Relaxed structures: Fm-3m Na2S(110) on Fd-3m Si(110)

2 cells of Na2S(110) on 3 of Si(110), with [001] along [1-1-2]; the film is strained by +2.7% and +2.7% in the plane and −1.5% along its normal. The learned potential PET-MAD placed the film on the substrate, for up to three pairs of terminations. DFT then relaxed up to 6 Å on each side of the interface, with the rest of the substrate held and the rest of the film rigid, and the same atoms of each slab alone.

The interface (6 H, 32 Na, 16 S and 72 Si atoms), relaxed in r2SCAN+rVV10:
126
Lattice="3.8403 5.431 0 -7.6806 5.431 0 0 0 53.76" pbc="T T F"
H 0.008 2.223 6.831
H -5.749 4.58 6.831
H -1.909 4.58 6.831
H 1.932 4.58 6.831
H -3.832 7.654 6.831
H 0.008 7.654 6.831
Si 0.008 1.355 8.048
Si -5.753 5.451 8.047
Si -1.913 5.451 8.047
Si 1.927 5.451 8.047
Si -3.832 6.786 8.048
Si 0.008 6.786 8.048
Si -3.835 2.723 9.947
Si 0.006 2.723 9.947
Si -5.754 4.077 9.946
Si -1.914 4.077 9.946
Si 1.927 4.077 9.946
Si -3.835 8.154 9.947
Si 0.004 1.359 11.86
Si -5.758 5.435 11.861
Si -1.918 5.435 11.861
Si 1.922 5.435 11.861
Si -3.836 6.79 11.86
Si 0.004 6.79 11.86
Si -3.84 2.716 13.774
Si 0 2.716 13.774
Si -5.76 4.073 13.774
Si -1.92 4.073 13.774
Si 1.92 4.073 13.774
Si -3.84 8.146 13.774
Si 0 1.358 15.694
Si -5.76 5.431 15.694
Si -1.92 5.431 15.694
Si 1.92 5.431 15.694
Si -3.84 6.789 15.694
Si 0 6.789 15.694
Si -3.84 2.716 17.615
Si 0 2.716 17.615
Si -5.76 4.073 17.615
Si -1.92 4.073 17.615
Si 1.92 4.073 17.615
Si -3.84 8.146 17.615
Si 0 1.358 19.535
Si -5.76 5.431 19.535
Si -1.92 5.431 19.535
Si 1.92 5.431 19.535
Si -3.84 6.789 19.535
Si 0 6.789 19.535
Si -3.84 2.716 21.455
Si 0 2.716 21.455
Si -5.76 4.073 21.455
Si -1.92 4.073 21.455
Si 1.92 4.073 21.455
Si -3.84 8.146 21.455
Si 0 1.358 23.375
Si -5.76 5.431 23.375
Si -1.92 5.431 23.375
Si 1.92 5.431 23.375
Si -3.84 6.789 23.375
Si 0 6.789 23.375
Si -0.011 2.707 25.288
Si -5.745 4.069 25.282
Si -1.92 4.067 25.295
Si 1.906 4.069 25.324
Si 0.01 8.132 25.302
Si -3.836 8.16 25.306
Si -0.001 1.307 27.156
Si -5.749 5.428 27.18
Si -1.897 5.525 27.197
Si -3.855 6.811 27.24
Si 1.93 5.388 27.299
Si 0.059 6.828 27.263
Si -1.961 3.632 28.517
Si -3.68 8.214 29.149
Si -0.036 2.494 29.168
Si -3.986 2.827 29.163
Si 1.843 3.922 29.204
Si -5.764 4.338 29.214
Na -1.008 5.703 30.413
Na -5.82 6.737 31.052
S -3.214 7.171 31.062
Na -2.1 2.075 31.169
S 1.457 4.762 31.235
Na -3.633 9.812 31.601
Na -1.455 8.444 33.337
Na 0.349 3.187 33.412
Na -3.587 5.713 33.453
S -2.499 3.113 33.6
S -6.418 5.826 33.596
Na 2.329 5.956 33.748
S 1.306 4.445 35.769
Na -1.565 4.458 35.769
Na 0.338 7.146 35.769
Na -5.405 7.174 35.769
S -2.534 7.161 35.769
Na -3.503 9.862 35.769
S -2.534 3.088 38.024
Na 0.338 3.073 38.024
S -6.374 5.803 38.024
Na -3.503 5.789 38.024
Na 2.276 5.816 38.024
Na -1.565 8.531 38.024
S 1.306 4.445 40.279
Na -1.565 4.458 40.279
Na 0.338 7.146 40.279
Na -5.405 7.174 40.279
S -2.534 7.161 40.279
Na -3.503 9.862 40.279
S -2.534 3.088 42.534
Na 0.338 3.073 42.534
S -6.374 5.803 42.534
Na -3.503 5.789 42.534
Na 2.276 5.816 42.534
Na -1.565 8.531 42.534
Na -1.568 4.454 44.769
Na 0.341 7.15 44.767
Na -5.409 7.169 44.769
Na -3.499 9.865 44.767
S 1.307 4.446 44.858
S -2.533 7.162 44.858
S -2.532 3.085 46.947
S -6.372 5.8 46.947
Na 0.243 2.936 46.97
Na -3.597 5.652 46.97
Na 2.369 5.946 46.974
Na -1.472 8.661 46.974

The strained slab of Fm-3m Na2S(110) alone (32 Na and 16 S atoms), relaxed in r2SCAN+rVV10:
48
Lattice="3.8403 5.431 0 -7.6806 5.431 0 0 0 28.8" pbc="T T F"
S 1.305 4.466 6.607
Na -1.475 4.61 6.58
Na 0.24 7.033 6.586
S -2.535 7.181 6.608
Na -5.315 7.325 6.578
Na -3.6 9.748 6.587
S -2.535 3.112 8.698
S -6.376 5.827 8.698
Na 0.335 3.096 8.785
Na -3.504 5.812 8.785
Na 2.274 5.839 8.783
Na -1.565 8.554 8.783
Na -1.567 4.483 11.017
S 1.304 4.47 11.017
Na -5.408 7.198 11.017
S -2.537 7.185 11.017
Na 0.335 7.171 11.018
Na -3.506 9.886 11.018
S -2.537 3.112 13.272
Na 0.335 3.098 13.273
S -6.377 5.828 13.272
Na -3.506 5.813 13.273
Na 2.273 5.84 13.272
Na -1.568 8.556 13.272
Na -1.567 4.483 15.527
S 1.304 4.47 15.527
Na -5.408 7.198 15.527
S -2.537 7.185 15.527
Na 0.335 7.171 15.528
Na -3.506 9.886 15.528
S -2.537 3.112 17.782
Na 0.335 3.098 17.782
S -6.377 5.828 17.782
Na -3.506 5.813 17.782
Na 2.273 5.84 17.782
Na -1.568 8.556 17.782
Na -1.571 4.478 20.017
Na -5.412 7.194 20.017
Na 0.338 7.174 20.016
Na -3.502 9.89 20.016
S 1.304 4.471 20.107
S -2.536 7.186 20.107
Na 0.241 2.961 22.218
S -2.535 3.109 22.195
Na -3.6 5.676 22.218
S -6.375 5.825 22.195
Na 2.366 5.97 22.222
Na -1.475 8.686 22.222
